Relaxed structures: P63mc AlN(0001)A on Pnnm RuAs2(010)

4 cells of AlN(0001)A on 2 of RuAs2(010), with [2-1-10] along [001]; the film is strained by +1.0% and −3.5% in the plane and +0.7% along its normal. The learned potential PET-MAD placed the film on the substrate, for up to three pairs of terminations. DFT then relaxed up to 6 Å on each side of the interface, with the rest of the substrate held and the rest of the film rigid, and the same atoms of each slab alone.

The interface (36 Al, 32 As, 36 N and 16 Ru atoms), relaxed in r2SCAN+rVV10:
120
Lattice="-5.9833 0 0 -2.9917 -5.4274 0 0 0 60.48" pbc="T T F"
As -5.981 -0.903 7.213
As -2.989 -0.903 7.213
Ru -4.487 -2.639 8.156
Ru -1.495 -2.639 8.156
As -5.976 -4.468 8.869
As -2.985 -4.468 8.869
As -4.481 -1.778 10.338
As -1.49 -1.778 10.338
Ru -8.969 -5.418 11.152
Ru -5.977 -5.418 11.152
As -7.473 -3.654 11.981
As -4.481 -3.654 11.981
As -5.983 -0.925 13.411
As -2.992 -0.925 13.411
Ru -4.487 -2.714 14.237
Ru -1.496 -2.714 14.237
As -5.983 -4.502 15.064
As -2.992 -4.502 15.064
As -4.487 -1.789 16.507
As -1.496 -1.789 16.507
Ru -2.992 0 17.334
Ru 0 0 17.334
As -7.479 -3.639 18.161
As -4.487 -3.639 18.161
As -5.983 -0.925 19.603
As -2.992 -0.925 19.603
Ru -4.487 -2.714 20.43
Ru -1.496 -2.714 20.43
As -5.983 -4.502 21.257
As -2.992 -4.502 21.257
As -4.487 -1.789 22.7
As -1.496 -1.789 22.7
Ru -2.992 0 23.527
Ru 0 0 23.527
As -7.479 -3.639 24.354
As -4.487 -3.639 24.354
As -5.981 -0.921 25.793
As -2.995 -0.921 25.794
Ru -4.487 -2.707 26.589
Ru -1.497 -2.696 26.63
As -5.981 -4.493 27.464
As -2.996 -4.494 27.463
As -4.487 -1.809 28.805
As -1.498 -1.647 28.879
Ru -8.81 -5.395 29.757
Ru -6.151 -5.391 29.756
As -4.488 -3.657 30.395
As -7.483 -3.436 30.459
N -4.487 -0.727 31.338
Al -4.488 -2.829 32.733
Al -5.859 -0.193 32.702
Al -3.116 -0.193 32.702
Al -7.48 -2.881 32.928
N -4.488 -4.71 33.251
N -5.984 -1.945 33.395
N -2.992 -1.944 33.395
N -7.48 -4.617 33.501
Al -4.488 -4.693 35.208
Al -7.48 -4.668 35.346
Al -5.978 -1.955 35.296
Al -2.998 -1.955 35.297
N -7.48 -2.878 35.907
N -4.488 -2.915 35.872
N -5.994 -0.18 35.895
N -2.982 -0.18 35.895
Al -7.48 -2.879 37.788
Al -4.488 -2.879 37.788
Al -5.984 -0.166 37.788
Al -2.992 -0.166 37.788
N -7.48 -4.658 38.398
N -4.488 -4.658 38.398
N -5.984 -1.945 38.398
N -2.992 -1.945 38.398
Al -7.479 -4.671 40.292
Al -4.487 -4.671 40.292
Al -5.983 -1.957 40.292
Al -2.991 -1.957 40.292
N -7.479 -2.892 40.901
N -4.487 -2.892 40.901
N -5.983 -0.178 40.901
N -2.992 -0.178 40.901
Al -7.48 -2.879 42.794
Al -4.488 -2.879 42.794
Al -5.984 -0.166 42.794
Al -2.992 -0.166 42.794
N -7.48 -4.658 43.403
N -4.488 -4.658 43.403
N -5.984 -1.945 43.403
N -2.992 -1.945 43.403
Al -7.479 -4.671 45.297
Al -4.487 -4.671 45.297
Al -5.983 -1.957 45.297
Al -2.991 -1.957 45.297
N -7.479 -2.892 45.907
N -4.487 -2.892 45.907
N -5.983 -0.178 45.907
N -2.992 -0.178 45.907
Al -7.48 -2.879 47.799
Al -4.488 -2.879 47.799
Al -5.984 -0.166 47.799
Al -2.992 -0.166 47.799
N -7.48 -4.658 48.409
N -4.488 -4.658 48.409
N -5.984 -1.945 48.409
N -2.992 -1.945 48.409
Al -7.457 -4.686 50.301
Al -4.511 -4.685 50.301
Al -5.984 -1.957 50.279
Al -2.992 -1.932 50.304
N -7.461 -2.881 50.894
N -4.506 -2.881 50.893
N -5.985 -0.203 50.897
N -2.993 -0.181 50.868
Al -2.998 -5.336 52.747
Al -4.299 -2.998 52.751
Al -1.685 -3.004 52.754
Al -2.993 -0.167 52.84
N -7.452 -4.668 53.31
N -4.523 -4.659 53.312
N -2.99 -1.923 53.3

The strained slab of P63mc AlN(0001)A alone (36 Al and 36 N atoms), relaxed in r2SCAN+rVV10:
72
Lattice="-5.9833 0 0 -2.9917 -5.4274 0 0 0 35.84" pbc="T T F"
N -4.489 -1.034 7.027
Al -4.489 -2.61 8.099
Al -5.822 -0.245 8.113
Al -3.155 -0.245 8.113
N -4.488 -4.638 8.487
Al -7.48 -2.878 8.779
N -7.481 -4.636 8.984
N -6.004 -1.934 8.99
N -2.974 -1.934 8.99
Al -4.489 -4.661 10.609
Al -7.48 -4.687 10.842
Al -5.963 -1.933 10.844
Al -3.014 -1.933 10.844
N -7.48 -2.882 11.405
N -4.488 -2.913 11.391
N -6.012 -0.152 11.392
N -2.965 -0.152 11.392
Al -7.479 -2.868 13.29
Al -4.488 -2.868 13.29
Al -5.984 -0.154 13.29
Al -2.992 -0.154 13.29
N -7.479 -4.646 13.899
N -4.488 -4.646 13.899
N -5.984 -1.933 13.899
N -2.992 -1.933 13.899
Al -7.478 -4.659 15.793
Al -4.487 -4.659 15.793
Al -5.983 -1.945 15.793
Al -2.991 -1.945 15.793
N -7.479 -2.88 16.402
N -4.487 -2.88 16.402
N -5.983 -0.167 16.402
N -2.991 -0.167 16.402
Al -7.479 -2.868 18.295
Al -4.488 -2.868 18.295
Al -5.984 -0.154 18.295
Al -2.992 -0.154 18.295
N -7.479 -4.646 18.905
N -4.488 -4.646 18.905
N -5.984 -1.933 18.905
N -2.992 -1.933 18.905
Al -7.478 -4.659 20.799
Al -4.487 -4.659 20.799
Al -5.983 -1.945 20.799
Al -2.991 -1.945 20.799
N -7.479 -2.88 21.408
N -4.487 -2.88 21.408
N -5.983 -0.167 21.408
N -2.991 -0.167 21.408
Al -7.479 -2.868 23.3
Al -4.488 -2.868 23.3
Al -5.984 -0.154 23.3
Al -2.992 -0.154 23.3
N -7.479 -4.646 23.91
N -4.488 -4.646 23.91
N -5.984 -1.933 23.91
N -2.992 -1.933 23.91
Al -7.457 -4.674 25.803
Al -4.511 -4.673 25.802
Al -5.983 -1.945 25.78
Al -2.991 -1.92 25.805
N -7.46 -2.869 26.396
N -4.505 -2.869 26.395
N -5.985 -0.191 26.399
N -2.992 -0.17 26.369
Al -2.997 -5.324 28.248
Al -4.298 -2.986 28.253
Al -1.685 -2.992 28.255
Al -2.993 -0.155 28.341
N -7.452 -4.656 28.811
N -4.523 -4.648 28.814
N -2.99 -1.911 28.802

The interface (36 Al, 32 As, 36 N and 16 Ru atoms), relaxed in r2SCAN+rVV10:
120
Lattice="-5.9833 0 0 -2.9917 -5.4274 0 0 0 60.48" pbc="T T F"
As -5.981 -0.903 6.849
As -2.989 -0.903 6.849
Ru -4.487 -2.639 7.793
Ru -1.495 -2.639 7.793
As -5.976 -4.468 8.506
As -2.985 -4.468 8.506
As -4.481 -1.778 9.974
As -1.49 -1.778 9.974
Ru -8.969 -5.418 10.788
Ru -5.977 -5.418 10.788
As -7.473 -3.654 11.617
As -4.481 -3.654 11.617
As -5.983 -0.925 13.047
As -2.992 -0.925 13.047
Ru -4.487 -2.714 13.874
Ru -1.496 -2.714 13.874
As -5.983 -4.502 14.701
As -2.992 -4.502 14.701
As -4.487 -1.789 16.143
As -1.496 -1.789 16.143
Ru -2.992 0 16.97
Ru 0 0 16.97
As -7.479 -3.639 17.797
As -4.487 -3.639 17.797
As -5.983 -0.925 19.24
As -2.992 -0.925 19.24
Ru -4.487 -2.714 20.067
Ru -1.496 -2.714 20.067
As -5.983 -4.502 20.893
As -2.992 -4.502 20.893
As -4.487 -1.789 22.336
As -1.496 -1.789 22.336
Ru -2.992 0 23.163
Ru 0 0 23.163
As -7.479 -3.639 23.99
As -4.487 -3.639 23.99
As -5.974 -0.947 25.429
As -3.007 -0.944 25.432
Ru -1.501 -2.693 26.243
Ru -4.491 -2.761 26.279
As -6.005 -4.502 27.112
As -2.982 -4.509 27.107
As -4.496 -1.74 28.465
As -1.508 -1.686 28.474
Ru -5.875 -0.093 29.304
Ru -3.131 -0.087 29.306
As -7.51 -3.585 29.951
As -4.596 -2.743 31.825
Al -3.086 -5.416 31.949
Al -6.104 -5.417 31.959
Al -1.598 -2.803 32.196
N -4.594 -4.487 32.728
N -6.06 -1.813 32.719
N -3.124 -1.816 32.715
N -7.588 -4.579 32.792
Al -7.588 -4.576 34.642
Al -4.595 -4.542 34.632
Al -6.076 -1.832 34.638
Al -3.114 -1.833 34.636
N -1.603 -2.771 35.22
N -3.09 -0.064 35.25
N -4.595 -2.772 35.25
N -0.118 -0.063 35.252
Al -4.596 -2.762 37.143
Al -1.604 -2.76 37.129
Al -3.098 -0.049 37.14
Al -0.111 -0.048 37.141
N -7.588 -4.54 37.746
N -4.596 -4.54 37.746
N -6.092 -1.826 37.746
N -3.1 -1.826 37.746
Al -7.587 -4.553 39.64
Al -4.595 -4.553 39.64
Al -6.091 -1.839 39.64
Al -3.099 -1.839 39.64
N -4.595 -2.774 40.249
N -1.604 -2.774 40.249
N -3.099 -0.06 40.249
N -0.108 -0.06 40.249
Al -4.596 -2.761 42.142
Al -1.604 -2.761 42.142
Al -3.1 -0.048 42.142
Al -0.109 -0.048 42.142
N -7.588 -4.54 42.752
N -4.596 -4.54 42.752
N -6.092 -1.826 42.752
N -3.1 -1.826 42.752
Al -7.587 -4.553 44.646
Al -4.595 -4.553 44.646
Al -6.091 -1.839 44.646
Al -3.099 -1.839 44.646
N -4.595 -2.774 45.255
N -1.604 -2.774 45.255
N -3.099 -0.06 45.255
N -0.108 -0.06 45.255
Al -4.596 -2.761 47.147
Al -1.604 -2.761 47.147
Al -3.1 -0.048 47.147
Al -0.109 -0.048 47.147
N -7.588 -4.54 47.757
N -4.596 -4.54 47.757
N -6.092 -1.826 47.757
N -3.1 -1.826 47.757
Al -7.588 -4.541 49.649
Al -4.597 -4.549 49.63
Al -3.083 -1.849 49.65
Al -6.109 -1.849 49.65
N -4.596 -2.759 50.201
N -3.107 -0.067 50.202
N -0.104 -0.066 50.203
N -1.604 -2.781 50.408
Al -6.003 -5.418 52.06
Al -3.19 -5.419 52.061
Al -4.597 -2.834 52.065
Al -1.605 -2.778 52.434
N -4.597 -4.513 52.599
N -6.01 -1.768 52.83
N -3.184 -1.769 52.83
N -7.589 -4.697 52.852
Al -4.595 -0.94 53.689

The strained slab of P63mc AlN(0001)A alone (36 Al and 36 N atoms), relaxed in r2SCAN+rVV10:
72
Lattice="-5.9833 0 0 -2.9917 -5.4274 0 0 0 34.56" pbc="T T F"
Al -1.624 -2.839 6.681
Al -3.08 -0.187 6.694
Al -0.168 -0.187 6.694
N -7.607 -4.657 6.922
N -4.615 -4.669 6.949
N -6.115 -1.932 6.944
N -3.116 -1.932 6.945
Al -4.616 -4.621 8.801
Al -6.074 -1.972 8.799
Al -3.157 -1.972 8.799
Al -7.607 -4.664 8.913
N -1.624 -2.885 9.429
N -3.118 -0.172 9.435
N -0.13 -0.172 9.435
N -4.615 -2.887 9.488
Al -4.616 -2.871 11.35
Al -1.624 -2.865 11.333
Al -3.116 -0.159 11.335
Al -0.132 -0.159 11.335
N -7.607 -4.649 11.951
N -4.616 -4.649 11.951
N -6.112 -1.936 11.951
N -3.12 -1.936 11.951
Al -7.606 -4.662 13.845
Al -4.615 -4.662 13.845
Al -6.11 -1.948 13.845
Al -3.119 -1.948 13.845
N -4.615 -2.883 14.454
N -1.623 -2.883 14.454
N -3.119 -0.169 14.454
N -0.128 -0.169 14.454
Al -4.616 -2.87 16.347
Al -1.624 -2.87 16.347
Al -3.12 -0.157 16.347
Al -0.128 -0.157 16.347
N -7.607 -4.649 16.956
N -4.616 -4.649 16.956
N -6.112 -1.936 16.956
N -3.12 -1.936 16.956
Al -7.606 -4.662 18.851
Al -4.615 -4.662 18.851
Al -6.11 -1.948 18.851
Al -3.119 -1.948 18.851
N -4.615 -2.883 19.46
N -1.623 -2.883 19.46
N -3.119 -0.169 19.46
N -0.128 -0.169 19.46
Al -4.616 -2.87 21.352
Al -1.624 -2.87 21.352
Al -3.12 -0.157 21.352
Al -0.128 -0.157 21.352
N -7.607 -4.649 21.962
N -4.616 -4.649 21.962
N -6.112 -1.936 21.962
N -3.12 -1.936 21.962
Al -4.616 -4.658 23.835
Al -7.607 -4.65 23.853
Al -6.128 -1.958 23.855
Al -3.103 -1.958 23.855
N -4.616 -2.868 24.405
N -3.126 -0.176 24.407
N -0.123 -0.175 24.408
N -1.624 -2.891 24.613
Al -4.617 -2.944 26.27
Al -3.031 -0.1 26.265
Al -0.218 -0.101 26.266
Al -1.625 -2.887 26.638
N -4.617 -4.622 26.804
N -6.029 -1.878 27.035
N -3.204 -1.879 27.034
N -7.609 -4.806 27.056
Al -4.615 -1.049 27.894
